Relaxed surfaces of SbNbS2 (P-6m2)

Miller indices refer to the conventional cell with roughly a = 3.3 Å, c = 8.6 Å. A slab's termination, or an adsorbate's site, needn't be the most stable one. Unless it was free, the lattice is the bulk crystal's, which may come from another functional.

A (0001) slab (1 Nb, 2 S and 1 Sb atoms), relaxed in RPBE with the first 2 atoms held:
4
Lattice="3.3978 0 0 -1.6989 2.9426 0 0 0 20.6719" pbc="T T F"
S 0 0 6.128
Nb 0 1.962 7.684
S 0 0 9.212
Sb 0 0 11.823

A (0001) slab with CO2H added as an adsorbate (1 C, 1 H, 4 Nb, 2 O, 8 S and 4 Sb atoms), relaxed in RPBE with the first 8 atoms held:
20
Lattice="6.7956 0 0 -3.3978 5.8852 0 0 0 20.6719" pbc="T T F"
Sb 0 0 6.329
Sb 3.398 0 6.329
Sb -1.699 2.943 6.329
Sb 1.699 2.943 6.329
S 0 0 8.943
S 3.398 0 8.943
S -1.699 2.943 8.943
S 1.699 2.943 8.943
Nb 0.023 1.951 10.472
Nb 3.373 1.952 10.48
Nb -1.701 4.928 10.461
Nb 1.702 4.899 10.464
S 1.698 2.946 12.036
S -1.703 2.96 11.995
S 0.005 5.874 12.03
S 3.396 5.883 12.027
H -0.777 4.672 13.748
C -1.666 2.967 13.961
O -1.088 4.046 14.457
O 4.666 2.042 14.552
